Relaxed structures: Im-3m Li(100) on C2/m Nb6C5(11-1)

11 cells of Li(100) on 4 of Nb6C5(11-1), with [01-3] along [011]; the film is strained by +1.2% and −1.7% in the plane and +0.7% along its normal. The learned potential PET-MAD placed the film on the substrate, for up to three pairs of terminations. DFT then relaxed up to 6 Å on each side of the interface, with the rest of the substrate held and the rest of the film rigid, and the same atoms of each slab alone.

The interface (C60Li77Nb72), relaxed in r2SCAN+rVV10:
209
Lattice="9.1236 6.0354 0 -3.6399 12.0708 0 0 0 35.84" pbc="T T F"
Nb 0.104 6.594 6.737
Nb 5.576 6.594 6.737
Nb -1.716 12.63 6.737
Nb 3.756 12.63 6.737
Nb 1.013 3.585 6.783
Nb -0.807 9.621 6.783
Nb 4.665 9.621 6.783
Nb 2.845 15.656 6.783
C 1.87 5.474 7.149
C 7.342 5.474 7.149
C 0.05 11.509 7.149
C 5.522 11.509 7.149
C 2.772 2.477 7.158
C 0.952 8.512 7.158
C 6.424 8.512 7.158
C 4.604 14.547 7.158
Nb 3.63 4.371 7.915
Nb 1.81 10.406 7.915
Nb 7.282 10.406 7.915
Nb 5.462 16.442 7.915
Nb 2.663 7.369 7.994
Nb 8.135 7.369 7.994
Nb 0.843 13.404 7.994
Nb 6.315 13.404 7.994
C -0.011 3.283 8.557
C -0.891 6.293 8.557
C 4.58 6.293 8.557
C -1.831 9.319 8.557
C 3.641 9.319 8.557
C -2.711 12.328 8.557
C 2.76 12.328 8.557
C 1.821 15.354 8.557
Nb 1.791 2.151 9.258
Nb 0.839 5.2 9.271
Nb 6.311 5.2 9.271
Nb -0.029 8.187 9.258
Nb 5.442 8.187 9.258
Nb -0.981 11.236 9.271
Nb 4.491 11.236 9.271
Nb 3.622 14.222 9.258
C 1.837 7.12 9.903
C 7.309 7.12 9.903
C 0.017 13.156 9.903
C 5.489 13.156 9.903
Nb -0.829 3.012 10.576
Nb -1.773 6.059 10.614
Nb 3.699 6.059 10.614
Nb -2.649 9.047 10.576
Nb 2.823 9.047 10.576
Nb -3.593 12.094 10.614
Nb 1.879 12.094 10.614
Nb 1.003 15.082 10.576
C 0.9 1.902 11.266
C 0.012 4.931 11.278
C 5.484 4.931 11.278
C -0.92 7.938 11.266
C 4.551 7.938 11.266
C -1.808 10.967 11.278
C 3.664 10.967 11.278
C 2.732 13.973 11.266
Nb 0.978 6.869 11.824
Nb 6.45 6.869 11.824
Nb -0.842 12.904 11.824
Nb 4.63 12.904 11.824
Nb 1.788 3.818 12.048
Nb -0.032 9.853 12.048
Nb 5.44 9.853 12.048
Nb 3.62 15.889 12.048
C 3.659 2.739 12.606
C 2.737 5.748 12.587
C 8.21 5.748 12.588
C 1.843 8.777 12.604
C 7.314 8.775 12.606
C 0.917 11.782 12.591
C 6.389 11.782 12.587
C 5.494 14.811 12.601
Nb -0.966 4.598 13.222
Nb 4.503 4.597 13.217
Nb -2.787 10.633 13.221
Nb 2.687 10.634 13.223
Nb -0.11 1.64 13.266
Nb -1.931 7.673 13.259
Nb 3.543 7.675 13.264
Nb 1.719 13.708 13.262
C 2.736 15.626 13.949
C 0.902 3.552 13.958
C -0.913 9.592 13.955
C 4.558 9.589 13.957
Nb 1.913 5.459 14.607
Nb 7.389 5.464 14.609
Nb 0.965 8.547 14.649
Nb 0.097 11.497 14.616
Nb 5.565 11.494 14.61
Nb 4.612 14.575 14.644
Nb 2.778 2.505 14.657
Nb 6.436 8.542 14.659
C 3.612 4.369 15.326
C 2.728 7.389 15.322
C 8.196 7.385 15.34
C 1.8 10.406 15.333
C 7.265 10.404 15.334
C 0.899 13.421 15.337
C 6.37 13.424 15.328
C 5.455 16.441 15.316
Nb 1.9 15.363 15.841
Nb 0.073 3.291 15.862
Nb -1.741 9.326 15.852
Nb 3.735 9.326 15.862
Nb -0.978 6.294 16.104
Nb 4.495 6.286 16.119
Nb -2.8 12.319 16.148
Nb 2.668 12.329 16.138
C 1.792 2.19 16.694
C 0.908 5.194 16.662
C 6.379 5.184 16.652
C -0.024 8.224 16.68
C 5.454 8.22 16.682
C -0.906 11.221 16.665
C 4.575 11.226 16.657
C 3.621 14.262 16.675
Nb 2.637 4.137 17.244
Nb 7.217 7.037 17.189
Nb 1.758 7.058 17.157
Nb 0.831 10.156 17.244
Nb -0.077 13.089 17.191
Nb 5.405 13.087 17.183
Nb 4.478 16.189 17.206
Nb 6.305 10.169 17.257
C 7.147 12.048 17.924
C 3.507 6.004 17.978
C 8.975 5.976 18.016
C 1.701 12.048 18.004
Li 5.244 4.765 18.381
Li -0.22 4.955 18.45
Li -2.03 10.771 18.4
Li 3.472 10.879 18.38
Li 2.516 14.044 18.417
Li 0.729 1.916 18.457
Li -0.97 7.835 18.506
Li 4.496 7.86 18.473
Li 7.849 5.509 19.693
Li 2.498 5.842 19.737
Li 0.526 11.723 19.662
Li 2.101 8.695 19.796
Li 6.62 12.008 19.888
Li 5.209 14.743 19.903
Li 3.342 2.684 20.067
Li 7.311 8.435 20.057
Li 2.802 12.375 20.299
Li -2.505 12.262 20.396
Li 5.082 6.087 20.537
Li 4.832 9.981 20.724
Li 0.62 4.103 20.849
Li -0.497 9.515 20.834
Li 2.339 15.248 21.698
Li 0.296 6.944 21.927
Li -0.214 12.332 22.33
Li 4.754 12.76 22.306
Li 7.624 5.831 22.427
Li -2.733 9.724 22.374
Li 2.312 10.13 22.353
Li 7.23 10.51 22.448
Li 0.705 2.105 22.513
Li 2.961 5.013 22.472
Li 4.963 7.874 22.53
Li 3.128 2.64 24.138
Li 0.476 4.835 24.138
Li 5.285 5.384 24.138
Li 2.634 7.578 24.138
Li 7.443 8.127 24.138
Li -0.018 9.773 24.138
Li 4.791 10.322 24.138
Li -2.67 11.968 24.138
Li 2.139 12.517 24.138
Li 6.948 13.065 24.138
Li 4.297 15.26 24.138
Li 0.721 2.368 25.833
Li 2.878 5.112 25.833
Li 7.687 5.66 25.833
Li 0.226 7.306 25.833
Li 5.035 7.855 25.833
Li -2.425 9.501 25.833
Li 2.384 10.05 25.833
Li 7.193 10.598 25.833
Li -0.268 12.245 25.833
Li 4.541 12.793 25.833
Li 1.89 14.988 25.833
Li 3.124 2.648 27.522
Li 0.473 4.842 27.522
Li 5.282 5.391 27.522
Li 2.63 7.586 27.522
Li 7.439 8.134 27.522
Li -0.021 9.78 27.522
Li 4.788 10.329 27.522
Li -2.673 11.975 27.522
Li 2.136 12.524 27.522
Li 6.945 13.072 27.522
Li 4.293 15.267 27.522
Li 0.717 2.376 29.383
Li 2.874 5.12 29.383
Li 7.683 5.668 29.383
Li 0.223 7.314 29.383
Li 5.032 7.863 29.383
Li -2.429 9.509 29.383
Li 2.38 10.058 29.383
Li 7.189 10.606 29.383
Li -0.272 12.252 29.383
Li 4.537 12.801 29.383
Li 1.886 14.996 29.383

The strained slab of Im-3m Li(100) alone (Li77), relaxed in r2SCAN+rVV10:
77
Lattice="9.1236 6.0354 0 -3.6399 12.0708 0 0 0 24" pbc="T T F"
Li 0.718 2.392 6.784
Li 2.898 5.114 6.782
Li 7.69 5.677 6.774
Li 0.239 7.302 6.764
Li 5.04 7.859 6.779
Li -2.408 9.525 6.758
Li 2.39 10.067 6.758
Li 7.19 10.596 6.787
Li -0.264 12.277 6.778
Li 4.555 12.809 6.764
Li 1.906 15.002 6.794
Li 3.129 2.654 8.636
Li 0.486 4.855 8.636
Li 5.299 5.4 8.644
Li 2.641 7.59 8.624
Li 7.438 8.133 8.64
Li -0.014 9.775 8.621
Li 4.779 10.328 8.63
Li -2.667 11.969 8.635
Li 2.153 12.513 8.626
Li 6.957 13.088 8.624
Li 4.328 15.268 8.624
Li 0.729 2.373 10.311
Li 2.89 5.119 10.318
Li 7.689 5.658 10.315
Li 0.24 7.308 10.322
Li 5.04 7.864 10.32
Li -2.407 9.498 10.329
Li 2.384 10.052 10.321
Li 7.196 10.611 10.307
Li -0.254 12.247 10.308
Li 4.553 12.8 10.314
Li 1.899 14.987 10.31
Li 3.134 2.646 11.997
Li 0.482 4.84 11.997
Li 5.291 5.389 11.997
Li 2.639 7.584 11.997
Li 7.448 8.132 11.997
Li -0.012 9.778 11.997
Li 4.797 10.327 11.997
Li -2.664 11.973 11.997
Li 2.145 12.522 11.997
Li 6.954 13.07 11.997
Li 4.303 15.265 11.997
Li 0.726 2.374 13.693
Li 2.884 5.117 13.693
Li 7.692 5.666 13.693
Li 0.232 7.312 13.693
Li 5.041 7.86 13.693
Li -2.42 9.506 13.693
Li 2.389 10.055 13.693
Li 7.198 10.604 13.693
Li -0.262 12.25 13.693
Li 4.547 12.798 13.693
Li 1.895 14.993 13.693
Li 3.13 2.653 15.382
Li 0.479 4.847 15.382
Li 5.287 5.396 15.382
Li 2.636 7.591 15.382
Li 7.445 8.14 15.382
Li -0.016 9.786 15.382
Li 4.793 10.334 15.382
Li -2.667 11.98 15.382
Li 2.142 12.529 15.382
Li 6.951 13.078 15.382
Li 4.299 15.272 15.382
Li 0.722 2.381 17.242
Li 2.88 5.125 17.242
Li 7.689 5.673 17.242
Li 0.228 7.319 17.242
Li 5.037 7.868 17.242
Li -2.423 9.514 17.242
Li 2.386 10.063 17.242
Li 7.195 10.611 17.242
Li -0.266 12.258 17.242
Li 4.543 12.806 17.242
Li 1.891 15.001 17.242

The interface (C60Li77Nb72), relaxed in r2SCAN+rVV10:
209
Lattice="9.1236 6.0354 0 -3.6399 12.0708 0 0 0 35.84" pbc="T T F"
C -0.649 4.699 6.532
C 4.823 4.699 6.532
C -2.469 10.735 6.532
C 3.003 10.735 6.532
Nb 0.119 6.507 7.237
Nb 5.591 6.507 7.237
Nb -1.701 12.542 7.237
Nb 3.771 12.542 7.237
Nb 1.002 3.648 7.28
Nb -0.818 9.684 7.28
Nb 4.654 9.684 7.28
Nb 2.834 15.719 7.28
C 2.785 2.436 7.682
C 0.965 8.472 7.682
C 6.437 8.472 7.682
C 4.617 14.507 7.682
C 1.862 5.487 7.762
C 7.334 5.487 7.762
C 0.042 11.523 7.762
C 5.514 11.523 7.762
Nb 3.74 4.37 8.215
Nb 1.92 10.405 8.215
Nb 7.392 10.405 8.215
Nb 5.572 16.441 8.215
Nb 2.665 7.372 8.566
Nb 8.137 7.372 8.566
Nb 0.845 13.408 8.566
Nb 6.317 13.408 8.566
C 0.025 3.286 9.094
C -0.866 6.293 9.099
C 4.605 6.293 9.099
C -1.795 9.322 9.094
C 3.676 9.322 9.094
C -2.686 12.329 9.099
C 2.785 12.329 9.099
C 1.856 15.357 9.094
Nb 1.797 2.129 9.784
Nb -0.023 8.165 9.784
Nb 5.448 8.165 9.784
Nb 3.628 14.2 9.784
Nb 0.848 5.211 9.851
Nb 6.319 5.211 9.851
Nb -0.972 11.246 9.851
Nb 4.5 11.246 9.851
C 1.857 7.127 10.46
C 7.329 7.127 10.46
C 0.037 13.162 10.46
C 5.509 13.162 10.46
Nb -0.795 3.001 11.144
Nb -2.615 9.036 11.144
Nb 2.857 9.037 11.144
Nb 1.037 15.072 11.144
Nb 0.063 0.046 11.195
Nb -1.757 6.082 11.195
Nb 3.715 6.082 11.195
Nb 1.895 12.117 11.195
C 0.923 1.912 11.82
C 0.032 4.936 11.83
C 5.504 4.936 11.83
C -0.897 7.948 11.82
C 4.574 7.948 11.82
C -1.788 10.971 11.83
C 3.684 10.971 11.83
C 2.754 13.983 11.82
Nb 0.978 6.869 12.385
Nb 6.45 6.869 12.385
Nb -0.842 12.904 12.385
Nb 4.63 12.904 12.385
Nb 1.788 3.818 12.608
Nb -0.032 9.853 12.608
Nb 5.44 9.853 12.608
Nb 3.62 15.889 12.608
C 3.676 2.741 13.16
C 2.739 5.754 13.158
C 8.215 5.754 13.159
C 1.856 8.78 13.16
C 7.328 8.78 13.166
C 0.923 11.789 13.159
C 6.391 11.788 13.16
C 5.507 14.813 13.163
Nb -0.082 1.646 13.833
Nb -0.953 4.61 13.79
Nb 4.517 4.611 13.782
Nb -1.904 7.676 13.834
Nb 3.57 7.68 13.832
Nb -2.774 10.643 13.784
Nb 2.701 10.641 13.787
Nb 1.747 13.715 13.831
C 0.904 3.56 14.515
C -0.912 9.599 14.511
C 4.559 9.598 14.519
C 2.74 15.632 14.508
Nb 2.79 2.502 15.19
Nb 1.898 5.479 15.164
Nb 7.385 5.477 15.167
Nb 0.971 8.531 15.187
Nb 6.44 8.531 15.193
Nb 0.101 11.512 15.177
Nb 5.566 11.508 15.182
Nb 4.622 14.572 15.191
C 3.621 4.376 15.847
C 2.734 7.401 15.885
C 8.219 7.401 15.885
C 1.813 10.408 15.869
C 7.274 10.404 15.881
C 0.918 13.437 15.893
C 6.383 13.436 15.896
C 5.461 16.445 15.871
Nb -1.748 9.346 16.433
Nb 1.901 15.382 16.433
Nb 0.072 3.31 16.454
Nb 4.57 6.312 16.514
Nb 3.725 9.333 16.459
Nb -0.914 6.299 16.573
Nb -2.727 12.335 16.594
Nb 2.736 12.34 16.594
C 1.845 2.208 17.227
C 0.01 8.225 17.224
C -0.884 11.234 17.243
C 4.584 11.234 17.243
C 3.654 14.274 17.236
C 0.911 5.199 17.27
C 6.372 5.202 17.263
C 5.474 8.216 17.258
Nb 2.653 4.098 17.721
Nb 1.7 7.08 17.703
Nb 7.191 7.075 17.687
Nb 0.839 10.097 17.741
Nb -0.112 13.121 17.72
Nb 5.342 13.127 17.718
Nb 4.463 16.16 17.744
Nb 6.291 10.091 17.769
Li 5.209 4.924 18.949
Li -1.014 8.097 18.974
Li -1.659 10.756 19.049
Li 3.707 10.838 19.01
Li 1.093 2.17 19.108
Li -0.002 4.889 19.099
Li 2.731 14.262 19.062
Li 4.757 7.746 19.191
Li 9.099 6.05 19.68
Li 1.558 12.056 19.793
Li 6.807 12.037 19.961
Li 2.547 8.688 20.087
Li 7.816 8.644 20.228
Li 4.062 2.816 20.349
Li 2.488 5.627 20.346
Li 5.657 15.06 20.359
Li 6.914 5.347 20.718
Li 0.616 9.997 21.03
Li 5.577 10.088 21.02
Li -1.079 12.462 21.02
Li 4.018 12.712 20.958
Li -0.102 7.178 21.169
Li 1.708 2.964 22.001
Li -0.7 4.676 22.347
Li 6.125 7.713 22.331
Li 3.167 15.151 22.289
Li 4.323 5.25 22.387
Li -1.524 9.696 22.419
Li 9.062 6.007 22.484
Li 3.378 10.281 22.489
Li 1.256 12.618 22.544
Li 6.111 12.973 22.613
Li 1.921 7.495 22.699
Li -0.362 2.315 24.24
Li 1.795 5.058 24.24
Li 6.604 5.607 24.24
Li -0.857 7.253 24.24
Li 3.952 7.801 24.24
Li 1.301 9.996 24.24
Li 6.11 10.545 24.24
Li -1.351 12.191 24.24
Li 3.458 12.739 24.24
Li 0.807 14.934 24.24
Li 5.615 15.483 24.24
Li 2.039 2.591 25.935
Li -0.612 4.786 25.935
Li 4.197 5.335 25.935
Li 1.545 7.529 25.935
Li 6.354 8.078 25.935
Li -1.106 9.724 25.935
Li 3.703 10.273 25.935
Li 1.051 12.467 25.935
Li 5.86 13.016 25.935
Li 3.208 15.211 25.935
Li 5.366 17.954 25.935
Li -0.366 2.322 27.624
Li 1.792 5.065 27.624
Li 6.601 5.614 27.624
Li -0.86 7.26 27.624
Li 3.949 7.809 27.624
Li 1.297 10.003 27.624
Li 6.106 10.552 27.624
Li -1.354 12.198 27.624
Li 3.455 12.747 27.624
Li 0.803 14.941 27.624
Li 5.612 15.49 27.624
Li 2.036 2.599 29.485
Li -0.616 4.794 29.485
Li 4.193 5.343 29.485
Li 1.541 7.537 29.485
Li 6.35 8.086 29.485
Li -1.11 9.732 29.485
Li 3.699 10.281 29.485
Li 1.047 12.475 29.485
Li 5.856 13.024 29.485
Li 3.205 15.219 29.485
Li 5.362 17.962 29.485
